Relaxed surfaces of PtAl2 (Fm-3m)

Miller indices refer to the conventional cell with roughly a = 5.9 Å. A slab's termination, or an adsorbate's site, needn't be the most stable one. Unless it was free, the lattice is the bulk crystal's, which may come from another functional.

A (110) slab (10 Al and 5 Pt atoms), relaxed in RPBE:
15
Lattice="4.2288 0 0 0 5.9804 0 0 0 22.6775" pbc="T T F"
Pt 0 0 7.185
Al 2.114 1.412 7.209
Al 2.114 4.568 7.209
Al 0 1.487 9.246
Pt 2.114 2.99 9.192
Al 0 4.494 9.246
Pt 0 0 11.339
Al 2.114 1.5 11.339
Al 2.114 4.48 11.339
Al 0 1.487 13.431
Al 0 4.494 13.431
Pt 2.114 2.99 13.486
Pt 0 0 15.493
Al 2.114 1.412 15.468
Al 2.114 4.568 15.468

A (110) slab with O added as an adsorbate (20 Al, 1 O and 10 Pt atoms), relaxed in RPBE with the first 18 atoms held:
31
Lattice="4.2288 5.9804 0 -4.2288 5.9804 0 0 0 22.6775" pbc="T T F"
Pt 0 0 5.935
Pt 0 5.98 5.935
Al -2.114 4.568 5.959
Al 2.114 4.568 5.959
Al -2.114 7.393 5.959
Al 2.114 7.393 5.959
Pt -2.114 2.99 7.942
Pt 2.114 2.99 7.942
Al 0 1.487 7.996
Al 0 4.494 7.996
Al 0 7.467 7.996
Al 0 10.474 7.996
Pt 0 0 10.089
Al -2.114 4.48 10.089
Al 2.114 4.48 10.089
Pt 0 5.98 10.089
Al -2.114 7.481 10.089
Al 2.114 7.481 10.089
Al 0.029 1.494 12.179
Al 0.029 4.486 12.179
Al -0.027 7.474 12.179
Pt -2.113 8.97 12.18
Al -0.027 10.467 12.179
Pt -2.113 2.99 12.253
Al -2.113 4.641 14.151
Pt -4.227 5.981 14.228
Pt 0.002 5.979 14.228
Al 2.116 7.318 14.151
Al 2.118 4.426 14.436
Al -2.111 7.534 14.436
O -2.108 8.97 15.438
